Relaxed structures from a DFT study of one triplet O2 molecule in organosilicate glass (SiCOH) with one methyl group to each Si (modelled as Si22C22O33H66)

They can include metastable forms, forms that only their symmetry keeps from distorting, and reference structures, such as a clean host or a free molecule. Many lattices were held, and may come from another functional. Learned potentials proposed many of the starting structures, and made any amorphous part.

A cell of the film (22 C, 66 H, 33 O and 22 Si atoms), relaxed in r2SCAN+rVV10:
143
Lattice="11.0894 -0.0019 -0.0105 -0.0254 12.0279 0.3979 -0.02 0.3939 12.4046" pbc="T T T"
Si 4.732 3.53 0.116
C 5.843 2.063 0.159
H 0.975 1.748 0.263
O 1.32 7.093 0.315
C 0.797 2.821 0.384
O 5.559 4.859 0.582
H 10.845 2.946 0.68
O 6.149 7.378 0.973
Si 6.343 9.006 1.1
H 6.212 1.884 1.173
O 3.494 3.324 1.152
O 3.678 6.584 1.27
H 3.961 9.509 1.433
Si 5.228 6.157 1.512
Si 1.954 3.488 1.647
Si 2.1 6.576 1.653
H 9.39 4.211 1.848
H 8.933 2.498 1.87
H 10.058 7.149 1.896
O 7.725 9.267 1.94
O 1.636 5.053 1.986
C 4.88 9.724 1.991
H 4.969 10.811 2.087
H 10.61 12.054 2.117
H 7.716 3.742 2.173
H 8.524 6.322 2.194
H 0.853 10.902 2.205
C 8.762 3.469 2.349
C 9.28 6.971 2.643
H 0.981 0.405 2.704
C 0.282 11.63 2.792
H 2.011 8.715 2.852
H 7.45 12.062 2.878
O 1.808 2.671 3.044
H 4.769 9.307 2.999
C 1.786 7.672 3.095
Si 8.529 8.562 3.166
C 5.491 5.769 3.294
H 6.1 0.583 3.461
H 6.529 5.531 3.547
H 9.729 6.434 3.482
H 0.755 7.629 3.452
H 4.872 4.906 3.572
O 9.699 9.553 3.661
H 5.191 6.613 3.925
H 2.442 7.387 3.926
C 6.978 11.992 3.864
H 6.67 10.951 4.001
Si 9.127 3.369 4.155
Si 10.559 10.809 4.214
O 10.724 3.273 4.42
O 7.45 8.329 4.372
Si 1.202 2.895 4.544
Si 8.157 0.492 4.801
O 8.359 2.098 4.79
O 8.566 4.691 4.913
H 2.101 5.165 4.875
O 9.586 11.827 5.019
H 3.842 11.894 4.998
H 4.421 1.476 5.077
O 1.35 1.48 5.329
O 0.575 10.242 5.271
C 2.155 4.215 5.416
C 4.022 0.529 5.459
H 3.211 3.931 5.489
H 10.375 7.358 5.57
H 0.115 5.806 5.754
Si 7.338 8.161 5.985
C 10.434 6.447 6.176
H 4.9 8.019 6.164
H 5.451 9.708 6.235
Si 2.433 0.806 6.345
Si 8.823 5.549 6.269
H 1.791 4.368 6.437
O 7.588 6.609 6.411
H 1.755 7.872 6.359
H 4.766 12.116 6.497
C 5.673 8.685 6.558
O 8.517 9.081 6.63
O 7.496 12.119 6.638
Si 0.935 10.134 6.854
C 1.935 8.613 7.142
H 10.765 6.734 7.179
H 3.003 8.85 7.15
O 1.789 11.442 7.306
O 8.798 4.532 7.536
O 2.682 1.799 7.613
H 5.613 8.654 7.652
O 10.662 10.121 7.733
H 3.198 6.07 7.893
H 4.558 4.944 8.017
Si 9.187 9.546 8.024
O 8.993 1.197 8.14
H 1.674 8.159 8.102
Si 7.772 12.171 8.237
H 5.837 1.536 8.287
C 3.936 5.645 8.583
C 6.243 0.609 8.709
O 8.266 10.686 8.714
O 0.372 1.755 8.858
H 4.581 6.459 8.93
Si 1.949 2.063 9.046
O 9.245 8.286 9.024
H 5.452 11.86 9.005
Si 8.881 4.618 9.162
Si 9.928 1.719 9.363
O 2.116 3.635 9.426
O 9.937 5.798 9.549
H 6.834 5.917 9.495
H 6.505 4.186 9.594
H 3.305 8.657 9.703
H 6.413 0.769 9.778
O 9.456 3.224 9.752
C 7.222 4.964 9.872
Si 3.085 4.81 9.986
Si 9.953 7.319 10.116
C 2.716 0.957 10.307
O 0.422 7.776 10.261
H 3.795 1.137 10.358
H 2.538 11.941 10.407
C 9.76 0.623 10.838
O 2.18 5.866 10.832
C 3.094 8.587 10.774
O 4.151 4.128 11.011
H 7.247 5.022 10.965
H 10.038 11.625 10.997
Si 1.732 7.401 11.143
H 2.836 9.59 11.131
H 8.726 0.588 11.196
H 5.603 10.096 11.244
H 2.3 1.093 11.309
H 4.008 8.271 11.287
H 7.344 9.764 11.257
H 7.995 7.273 11.603
H 10.384 0.981 11.662
C 9.073 7.411 11.718
H 0.9 3.701 11.817
C 6.518 10.18 11.841
H 6.69 2.605 11.91
H 6.719 11.249 11.98
H 5.293 1.557 12.234
H 9.239 8.368 12.222
H 9.44 6.62 12.379

A cell of the film with one added O2 (22 C, 66 H, 35 O and 22 Si atoms, net moment 2 μB), relaxed in r2SCAN+rVV10:
145
Lattice="11.7805 -0.0868 0.4694 -0.0951 12.0112 -0.5051 0.4679 -0.5009 11.1745" pbc="T T T"
O 1.038 5.595 0.134
O 0.881 10.69 0.27
C 10.528 0.228 0.585
H 10.996 1.217 0.593
H 7.886 9.469 0.617
Si 2.466 10.785 0.644
H 10.024 3.426 0.781
Si 2.538 5.684 0.778
H 2.723 1.207 0.877
H 9.297 5.017 1.029
H 5.543 8.855 1.023
C 8.726 8.91 1.039
O 2.828 7.237 1.128
H 7.208 11.724 1.066
O 7.069 2.727 1.185
H 4.191 0.52 1.545
C 9.57 4.083 1.532
H 10.191 0.01 1.604
C 3.099 0.475 1.597
H 8.312 8.047 1.572
H 9.223 9.556 1.765
H 5.665 7.336 1.917
O 2.756 9.766 1.876
C 5.272 8.359 1.96
H 0.815 1.661 2.117
H 2.555 3.567 2.061
C 6.754 11.854 2.054
Si 3.436 8.313 2.198
Si 8.103 3.286 2.327
H 10.35 4.324 2.259
C 2.719 4.626 2.277
H 6.015 0.539 2.438
H 6.358 10.894 2.391
H 2.791 0.774 2.602
H 3.749 4.723 2.644
H 5.781 8.874 2.781
C 0.161 2.131 2.853
H 0.396 3.199 2.894
H 6.902 5.36 2.931
H 10.909 1.945 2.981
H 11.231 9.097 3.018
H 2.043 4.92 3.086
O 8.6 1.987 3.199
C 7.16 4.425 3.443
O 9.228 11.565 3.433
Si 8.056 0.556 3.742
H 6.229 3.949 3.771
H 9.767 8.508 3.829
C 2.995 7.829 3.929
C 10.664 9.121 3.956
O 11.168 5.87 4.094
H 1.912 7.723 4.057
H 3.414 11.166 4.144
H 3.462 6.876 4.194
H 7.731 4.674 4.343
H 4.68 0.467 4.47
Si 0.29 1.383 4.52
Si 10.274 10.847 4.458
O 11.653 11.705 4.475
H 3.348 8.576 4.649
O 10.117 5.763 4.714
H 11.277 8.656 4.734
H 7.516 8.818 4.91
O 1.771 1.576 5.147
H 4.053 4.828 5.054
C 4.081 -0.087 5.198
O 7.333 0.777 5.186
H 0.814 4.71 5.291
H 6.681 10.325 5.315
H 1.379 9.848 5.373
H 4.672 11.418 5.379
C 7.166 9.441 5.742
H 5.504 5.505 5.816
O 10.962 2.024 5.922
C 4.543 5.02 6.013
O 9.607 10.886 5.955
Si 2.939 1.016 6.13
C 1.157 4.901 6.313
H 1.759 5.814 6.296
H 6.412 8.869 6.289
O 6.248 2.853 6.409
H 7.733 6.55 6.352
C 1.069 9.658 6.405
Si 7.202 1.564 6.584
H 1.801 4.064 6.601
H 3.919 5.715 6.579
H 1.216 8.595 6.615
O 3.672 2.341 6.713
Si 8.589 9.945 6.813
Si 4.829 3.454 6.937
H 11.776 9.773 6.942
O 8.63 2.041 7.128
Si 10.214 2.301 7.33
H 8.297 5.139 7.255
C 8.008 6.189 7.35
O 9.436 8.659 7.315
O 2.277 0.213 7.381
O 10.369 3.888 7.646
Si 1.98 10.759 7.561
O 6.509 0.573 7.671
O 10.846 6.477 7.682
H 5.203 7.805 7.808
Si 11.51 5.004 7.922
O 3.446 10.137 7.921
H 7.121 6.241 7.986
Si 9.414 7.189 8.01
O 8.09 10.785 8.122
H 10.75 0.229 8.525
O 4.904 3.765 8.529
H 1.428 7.661 8.52
C 10.873 1.299 8.713
C 5.352 8.182 8.824
H 11.937 1.492 8.886
H 7.603 3.754 8.903
H 2.775 6.56 8.885
O 1.158 10.997 8.941
Si 6.986 -0.201 9.021
H 6.43 8.262 9.005
Si 4.528 9.813 9.092
O 5.632 11.01 9.112
H 2.056 2.908 9.214
C 1.936 7.116 9.321
H 2.906 1.38 9.477
O 11.965 4.842 9.483
H 4.958 7.429 9.515
H 10.331 1.542 9.633
O 9.328 7.386 9.624
C 2.757 2.386 9.876
Si 4.336 3.324 9.992
C 7.907 3.706 9.95
H 8.999 3.658 9.979
H 2.345 7.847 10.023
O 7.523 0.853 10.121
Si 0.76 5.96 10.145
O 11.244 9.097 10.31
H 7.602 4.649 10.423
O 3.8 9.79 10.535
O 5.48 2.43 10.731
Si 12.078 10.439 10.705
Si 7.104 2.285 10.802
O 4.098 4.705 10.834
Si 10.296 7.884 10.843
H 2.264 2.306 10.852
H 10.119 -0.234 11.106
O 11.279 6.659 11.287

A cell of the film with one added O2 (22 C, 66 H, 35 O and 22 Si atoms, net moment 2 μB), relaxed in r2SCAN+rVV10:
145
Lattice="11.7805 -0.0868 0.4694 -0.0951 12.0112 -0.5051 0.4679 -0.5009 11.1745" pbc="T T T"
O 1.102 5.666 0.067
O 0.796 10.962 0.236
H 10.744 1.311 0.443
C 10.339 0.295 0.471
Si 2.634 5.655 0.638
H 7.837 9.316 0.692
Si 2.361 10.822 0.653
O 6.13 6.148 0.839
O 3.091 7.165 1.015
H 7.372 11.779 0.991
H 3.188 1.158 1.138
C 8.739 8.838 1.087
O 7.298 2.763 1.215
H 10.315 3.617 1.157
H 9.394 5.119 1.26
H 10.007 0.094 1.494
H 5.498 9.031 1.55
H 8.427 7.948 1.645
O 2.435 9.617 1.739
H 2.63 3.49 1.839
C 9.694 4.226 1.822
H 9.204 9.536 1.786
C 3.19 0.34 1.865
H 0.762 1.367 1.99
H 4.237 0.11 2.083
C 2.801 4.538 2.097
Si 3.237 8.275 2.208
H 6.152 0.612 2.298
H 6.434 10.944 2.25
C 6.958 -0.109 2.457
Si 8.206 3.328 2.453
H 3.826 4.613 2.481
C 5.025 8.677 2.471
H 0.52 3.008 2.624
H 10.33 4.564 2.648
C 0.186 1.969 2.695
H 2.725 0.683 2.79
H 5.584 7.804 2.823
H 10.918 1.851 2.866
H 2.115 4.799 2.909
H 6.983 5.387 3.071
H 11.284 9.065 3.087
H 5.121 9.46 3.232
O 8.663 2.007 3.317
O 9.275 11.533 3.398
C 7.173 4.416 3.539
Si 8.108 0.537 3.729
H 1.43 7.415 3.685
H 6.21 3.947 3.762
C 2.499 7.634 3.776
H 9.779 8.493 3.834
C 10.678 9.095 4
H 3.01 6.717 4.088
H 3.441 11.114 4.268
Si 0.308 1.371 4.421
H 7.676 4.589 4.497
Si 10.28 10.828 4.473
O 11.649 11.701 4.528
H 4.733 0.39 4.558
H 2.625 8.363 4.583
H 11.249 8.621 4.804
H 7.483 8.887 4.862
O 1.808 1.583 5.004
H 4.114 4.928 5.078
H 0.685 5.007 5.14
O 7.343 0.646 5.168
C 4.089 -0.104 5.291
H 1.268 9.922 5.355
H 6.58 10.311 5.385
H 4.633 11.444 5.543
C 7.124 9.432 5.744
O 11.022 2.119 5.782
H 5.523 5.567 5.945
O 9.558 10.889 5.943
Si 2.9 1.056 6.085
C 1.119 5.039 6.146
C 4.567 5.048 6.067
O 6.189 2.771 6.199
H 1.766 5.918 6.198
H 1.733 4.142 6.272
H 6.421 8.781 6.271
H 7.732 6.512 6.374
C 1.04 9.685 6.398
Si 7.22 1.564 6.488
H 1.311 8.642 6.581
O 3.61 2.394 6.669
H 3.909 5.679 6.669
Si 8.545 9.947 6.807
O 8.645 2.168 6.904
Si 4.854 3.417 6.867
H 11.736 9.678 6.994
Si 10.233 2.358 7.175
O 2.137 0.303 7.309
O 9.403 8.673 7.311
H 8.237 5.144 7.371
C 7.978 6.206 7.397
Si 1.886 10.862 7.528
O 10.425 3.92 7.574
O 6.597 0.676 7.697
O 10.823 6.515 7.669
Si 11.541 5.06 7.845
H 5.056 7.953 7.769
O 3.374 10.323 7.924
H 7.08 6.322 8.012
Si 9.393 7.212 8.021
O 8.044 10.774 8.125
H 10.837 0.218 8.207
C 10.816 1.264 8.524
O 5.094 3.602 8.461
H 1.414 7.802 8.526
H 2.782 6.699 8.799
C 5.256 8.324 8.779
H 11.823 1.535 8.854
H 7.982 3.597 8.871
H 6.341 8.395 8.912
O 1.021 11.092 8.877
Si 7.001 -0.151 9.037
Si 4.455 9.96 9.083
O 5.584 11.137 9.099
H 2.303 2.482 9.184
C 1.948 7.221 9.283
H 10.144 1.336 9.383
O 12.06 4.889 9.387
H 4.886 7.575 9.485
H 3.353 1.114 9.565
O 9.323 7.425 9.633
C 3.06 2.118 9.886
Si 4.51 3.25 9.937
C 8.261 3.593 9.926
H 9.339 3.412 9.985
H 2.368 7.916 10.014
Si 0.808 6.008 10.072
O 7.592 0.836 10.171
H 8.082 4.597 10.318
O 11.223 9.142 10.358
O 3.718 9.929 10.523
O 4.093 4.671 10.615
Si 11.971 10.558 10.665
Si 7.316 2.311 10.839
O 5.711 2.584 10.805
H 2.582 2.035 10.868
Si 10.301 7.894 10.852
H 9.938 -0.251 10.983
O 6.615 6.466 11.103
O 11.306 6.663 11.225

A cell of the film with one added O2 (22 C, 66 H, 35 O and 22 Si atoms, net moment 2 μB), relaxed in r2SCAN+rVV10:
145
Lattice="11.7805 -0.0868 0.4694 -0.0951 12.0112 -0.5051 0.4679 -0.5009 11.1745" pbc="T T T"
O 1.001 5.595 0.127
O 10.794 7.193 0.136
O 0.847 10.709 0.265
C 10.498 0.249 0.576
H 10.964 1.239 0.576
H 7.838 9.472 0.592
Si 2.432 10.799 0.637
H 10.002 3.472 0.799
Si 2.499 5.694 0.772
H 2.695 1.221 0.87
H 9.241 5.048 1.038
H 5.491 8.853 0.993
C 8.687 8.932 1.025
O 2.773 7.249 1.125
H 7.179 11.738 1.06
O 7.042 2.741 1.177
H 4.162 0.53 1.536
C 9.527 4.12 1.545
H 10.167 0.036 1.598
C 3.07 0.488 1.589
H 8.285 8.07 1.568
H 9.17 9.598 1.742
H 5.616 7.333 1.886
C 5.23 8.359 1.935
O 2.72 9.78 1.869
H 0.778 1.663 2.11
H 2.536 3.575 2.054
Si 3.395 8.325 2.189
Si 8.065 3.302 2.327
H 10.295 4.377 2.28
C 2.692 4.636 2.27
H 5.985 0.551 2.434
H 6.331 10.905 2.385
C 6.821 -0.144 2.553
H 2.764 0.789 2.595
H 3.722 4.742 2.633
H 5.753 8.871 2.749
C 0.13 2.143 2.845
H 0.373 3.209 2.877
H 6.813 5.349 2.926
H 10.876 1.962 2.977
H 11.223 9.122 3.013
H 2.016 4.925 3.082
O 8.568 2.003 3.195
C 7.101 4.426 3.442
O 9.199 11.584 3.43
Si 8.025 0.572 3.737
H 6.186 3.925 3.776
H 9.747 8.528 3.796
C 2.958 7.847 3.923
C 10.641 9.141 3.942
O 11.144 5.934 4.139
H 1.875 7.738 4.051
H 3.373 11.187 4.125
H 3.428 6.896 4.193
H 7.668 4.697 4.339
H 4.643 0.485 4.454
Si 0.258 1.401 4.515
Si 10.247 10.863 4.452
O 11.625 11.722 4.471
H 3.308 8.599 4.64
O 10.086 5.754 4.729
H 11.241 8.67 4.727
H 7.479 8.839 4.906
O 1.738 1.597 5.145
H 4 4.836 5.054
C 4.044 -0.071 5.181
O 7.299 0.791 5.179
H 0.81 4.673 5.32
H 6.656 10.353 5.315
H 1.339 9.86 5.371
H 4.636 11.427 5.357
C 7.135 9.464 5.739
H 5.469 5.508 5.785
O 10.926 2.037 5.915
O 9.581 10.896 5.949
C 4.509 5.03 6.003
Si 2.908 1.03 6.121
C 1.135 4.896 6.34
H 1.729 5.814 6.308
H 6.376 8.896 6.286
O 6.221 2.868 6.407
H 7.661 6.6 6.374
C 1.035 9.668 6.405
Si 7.169 1.575 6.579
H 3.9 5.733 6.576
H 1.185 8.605 6.612
O 3.646 2.35 6.708
H 1.782 4.073 6.66
Si 8.56 9.96 6.81
Si 4.799 3.467 6.931
H 11.743 9.782 6.949
O 8.598 2.044 7.126
H 8.261 5.164 7.213
Si 10.181 2.311 7.324
O 9.402 8.675 7.318
O 2.249 0.223 7.372
C 7.968 6.209 7.351
O 10.331 3.899 7.641
O 10.812 6.486 7.648
Si 1.951 10.771 7.555
O 6.471 0.584 7.663
H 5.196 7.822 7.803
Si 11.469 5.016 7.921
O 3.417 10.148 7.914
H 7.099 6.233 8.014
Si 9.386 7.2 8.002
O 8.061 10.805 8.117
H 10.714 0.239 8.518
O 4.87 3.781 8.523
H 1.393 7.675 8.523
C 10.846 1.309 8.704
C 5.324 8.194 8.824
H 11.913 1.493 8.867
H 7.581 3.769 8.894
H 2.726 6.549 8.861
O 1.133 11.015 8.937
Si 6.953 -0.186 9.014
H 6.398 8.273 9.027
Si 4.497 9.824 9.087
O 5.602 11.021 9.108
H 2.022 2.925 9.217
C 1.904 7.117 9.313
H 2.878 1.398 9.462
O 11.893 4.871 9.494
H 4.916 7.436 9.502
H 10.314 1.556 9.628
O 9.321 7.38 9.619
C 2.727 2.4 9.87
C 7.877 3.723 9.944
Si 4.304 3.342 9.986
H 8.969 3.679 9.981
H 2.336 7.836 10.013
O 7.488 0.871 10.112
Si 0.721 5.975 10.15
O 11.213 9.118 10.3
H 7.566 4.666 10.413
O 3.766 9.802 10.528
O 5.45 2.452 10.727
Si 12.048 10.459 10.698
H 2.239 2.31 10.847
Si 7.074 2.303 10.794
O 4.062 4.723 10.826
Si 10.271 7.902 10.841
H 10.085 -0.219 11.101

A cell of the film with one added O2 (22 C, 66 H, 35 O and 22 Si atoms, net moment 2 μB), relaxed in r2SCAN+rVV10:
145
Lattice="11.7805 -0.0868 0.4694 -0.0951 12.0112 -0.5051 0.4679 -0.5009 11.1745" pbc="T T T"
O 1.09 5.577 -0.076
O 0.825 10.767 0.279
C 10.424 0.2 0.539
H 10.875 1.195 0.561
Si 2.504 5.68 0.726
H 7.865 9.215 0.732
Si 2.405 10.811 0.677
H 10.342 3.403 0.931
H 5.449 9.004 0.906
H 9.53 4.969 1.026
O 2.809 7.238 1.043
H 2.919 1.237 1.062
C 8.773 8.713 1.08
H 7.361 11.659 1.081
O 7.301 2.767 1.18
H 10.065 -0.027 1.548
C 9.805 4.079 1.605
H 8.465 7.812 1.622
H 5.667 7.435 1.688
H 4.206 0.328 1.836
C 3.118 0.426 1.766
C 5.237 8.435 1.818
H 9.273 9.383 1.782
O 2.652 9.726 1.86
H 0.804 1.473 2.102
H 2.337 3.657 2.144
Si 3.414 8.306 2.123
H 6.16 0.613 2.28
C 2.419 4.734 2.3
Si 8.294 3.323 2.356
H 10.512 4.41 2.372
H 6.357 10.979 2.381
C 6.933 -0.121 2.52
O 4.89 2.784 2.685
H 5.762 8.915 2.65
H 2.745 0.706 2.753
C 0.154 1.98 2.816
H 0.375 3.049 2.795
H 6.924 5.333 2.826
H 3.325 4.913 2.888
H 1.567 5.062 2.903
H 10.901 1.765 2.962
H 11.217 9.051 3.111
O 8.675 2.017 3.273
C 7.437 4.574 3.429
O 9.243 11.566 3.47
Si 8.091 0.581 3.759
O 4.461 2.708 3.83
C 3.049 7.805 3.867
H 9.726 8.484 3.89
H 1.976 7.646 4.022
C 10.627 9.087 4.034
H 6.71 4.121 4.109
H 8.181 5.088 4.05
H 3.574 6.888 4.149
H 3.382 11.106 4.25
Si 0.3 1.327 4.519
Si 10.262 10.828 4.511
O 11.664 11.649 4.542
H 4.749 0.318 4.639
H 3.373 8.592 4.559
H 11.217 8.619 4.829
H 7.456 8.898 4.887
H 0.434 4.975 4.951
O 1.791 1.551 5.118
O 7.305 0.789 5.175
H 4.075 4.899 5.195
C 4.059 -0.172 5.329
H 6.623 10.391 5.341
H 1.322 9.904 5.366
H 4.556 11.302 5.571
C 7.11 9.495 5.739
O 10.981 2.001 5.904
C 0.974 5.009 5.904
H 1.636 5.88 5.879
H 1.588 4.105 5.97
O 9.57 10.911 5.993
Si 2.909 1.001 6.165
C 4.456 5.037 6.21
H 5.38 5.62 6.154
H 7.661 6.551 6.335
H 6.359 8.904 6.272
O 6.202 2.855 6.409
C 1.133 9.601 6.401
H 1.485 8.573 6.519
Si 7.187 1.586 6.572
O 3.632 2.324 6.764
H 3.719 5.617 6.772
Si 8.537 9.961 6.821
Si 4.798 3.42 7.019
H 11.83 9.515 7.026
O 8.623 2.088 7.068
H 8.228 5.137 7.231
Si 10.209 2.322 7.29
C 7.949 6.19 7.328
O 9.374 8.659 7.284
O 2.166 0.234 7.394
O 10.371 3.915 7.568
O 10.796 6.506 7.619
Si 1.945 10.77 7.569
O 6.534 0.602 7.69
Si 11.517 5.048 7.725
H 5.161 7.889 7.86
H 7.073 6.251 7.98
Si 9.36 7.19 7.974
O 3.445 10.246 7.953
O 8.047 10.765 8.155
H 10.706 0.27 8.531
H 1.446 7.796 8.466
O 4.945 3.644 8.619
C 10.839 1.342 8.703
O 0.387 4.955 8.742
H 2.841 6.75 8.803
H 11.904 1.524 8.874
H 7.664 3.776 8.903
C 5.354 8.29 8.859
O 1.084 10.967 8.928
H 6.438 8.386 8.987
Si 6.999 -0.161 9.051
Si 4.515 9.915 9.132
C 1.962 7.231 9.247
O 5.616 11.117 9.176
H 2.161 2.713 9.329
H 3.064 1.227 9.647
H 10.295 1.605 9.614
O 9.277 7.395 9.586
H 5.002 7.547 9.584
C 7.975 3.745 9.949
Si 0.829 5.963 9.949
C 2.87 2.238 10.016
H 9.069 3.734 9.973
H 2.312 7.933 10.007
O 7.618 0.881 10.119
Si 4.417 3.234 10.105
O 11.22 9.058 10.345
H 7.642 4.68 10.418
O 3.757 9.876 10.558
Si 12.014 10.433 10.703
Si 7.236 2.309 10.83
O 5.609 2.412 10.848
Si 10.288 7.804 10.801
O 4.161 4.618 10.934
H 10.033 -0.277 11.035
H 2.37 2.164 10.988
O 11.282 6.545 11.088

A cell of the film with one added O2 (22 C, 66 H, 35 O and 22 Si atoms, net moment 2 μB), relaxed in r2SCAN+rVV10:
145
Lattice="11.7805 -0.0868 0.4694 -0.0951 12.0112 -0.5051 0.4679 -0.5009 11.1745" pbc="T T T"
O 1.119 5.61 0.007
O 0.799 10.936 0.272
C 10.354 0.291 0.508
H 10.77 1.302 0.506
Si 2.652 5.625 0.578
H 7.852 9.31 0.65
Si 2.367 10.818 0.689
O 3.082 7.15 0.928
H 7.369 11.729 0.996
O 7.36 2.672 1.149
C 8.739 8.811 1.056
H 3.136 1.162 1.173
H 10.317 3.668 1.227
H 9.358 5.147 1.313
H 10.008 0.072 1.524
H 8.402 7.912 1.582
H 5.478 8.679 1.716
H 2.718 3.46 1.769
H 9.195 9.487 1.782
O 2.466 9.602 1.755
C 3.16 0.349 1.905
C 9.653 4.253 1.873
H 0.761 1.455 2.023
C 2.826 4.514 2.042
C 6.863 11.859 1.958
H 4.213 0.15 2.124
Si 3.132 8.182 2.199
H 6.14 0.552 2.296
H 6.447 10.896 2.272
Si 8.164 3.303 2.423
H 3.831 4.634 2.465
C 4.916 8.445 2.628
C 0.173 2.03 2.741
H 0.492 3.074 2.696
H 10.244 4.589 2.733
H 2.685 0.684 2.827
H 2.1 4.729 2.83
H 6.694 5.242 2.772
H 10.907 1.901 2.907
H 1.155 7.086 3.14
H 5.359 7.546 3.072
H 11.288 9.067 3.094
O 8.623 2.015 3.331
H 5.054 9.269 3.336
C 6.995 4.378 3.379
O 9.293 11.544 3.382
C 2.095 7.468 3.556
Si 8.106 0.524 3.724
H 6.094 3.822 3.656
H 9.778 8.503 3.834
C 10.677 9.102 4.003
H 2.602 6.64 4.059
H 3.411 11.108 4.237
H 7.448 4.748 4.305
H 1.836 8.209 4.313
Si 0.302 1.379 4.448
H 4.719 0.372 4.549
Si 10.297 10.843 4.461
O 11.677 11.699 4.492
H 7.625 9.14 4.651
H 11.243 8.627 4.81
O 1.795 1.594 5.042
H 0.683 4.939 5.117
H 4.149 4.965 5.114
O 7.357 0.615 5.168
C 4.068 -0.125 5.273
H 1.42 9.857 5.42
H 6.501 10.232 5.455
H 4.606 11.404 5.519
C 7.215 9.421 5.629
O 4.159 8.512 5.652
O 10.992 2.066 5.833
O 9.593 10.932 5.942
H 6.665 8.556 6.004
Si 2.907 1.047 6.092
C 1.105 4.979 6.127
C 4.574 5.04 6.121
H 5.507 5.61 6.061
O 6.22 2.774 6.152
H 1.764 5.851 6.173
H 1.705 4.077 6.276
H 7.824 6.502 6.298
O 3.439 7.911 6.438
C 1.015 9.765 6.433
Si 7.212 1.543 6.477
O 3.644 2.378 6.65
H 3.876 5.602 6.743
H 1.003 8.711 6.717
Si 8.567 9.964 6.766
Si 4.889 3.391 6.858
H 11.756 10.016 6.868
O 8.624 2.114 6.974
Si 10.209 2.35 7.222
O 2.172 0.315 7.344
C 8.004 6.243 7.348
O 9.435 8.707 7.299
H 8.229 5.175 7.386
O 6.521 0.654 7.647
O 10.375 3.933 7.554
O 10.841 6.522 7.61
Si 1.915 10.883 7.577
Si 11.52 5.051 7.811
H 7.083 6.422 7.911
H 5.836 8.402 7.863
Si 9.422 7.235 7.985
O 3.403 10.338 7.974
O 7.992 10.767 8.067
H 10.714 0.27 8.423
O 5.151 3.523 8.454
H 1.46 7.767 8.488
C 10.829 1.34 8.618
H 11.889 1.534 8.809
H 2.795 6.635 8.778
H 7.868 3.798 8.928
C 5.413 8.445 8.87
O 1.051 11.118 8.927
Si 6.99 -0.123 8.994
H 4.794 7.557 9.023
Si 4.494 10.016 9.139
H 2.309 2.472 9.165
O 5.588 11.228 9.161
C 1.973 7.18 9.254
O 12.028 4.888 9.358
H 10.269 1.577 9.526
H 3.335 1.091 9.563
O 9.369 7.416 9.6
H 6.249 8.397 9.578
C 3.057 2.102 9.872
Si 4.531 3.201 9.923
O 7.664 0.907 10.039
C 8.132 3.755 9.987
Si 0.815 5.985 10.042
H 2.405 7.87 9.983
H 9.223 3.727 10.062
H 7.789 4.69 10.448
O 11.245 9.144 10.358
O 4.134 4.64 10.574
O 3.735 9.947 10.561
Si 11.986 10.556 10.695
Si 7.322 2.318 10.799
O 5.703 2.51 10.816
Si 10.327 7.885 10.835
H 2.575 2.038 10.854
H 9.961 -0.23 11.008
O 11.336 6.659 11.219
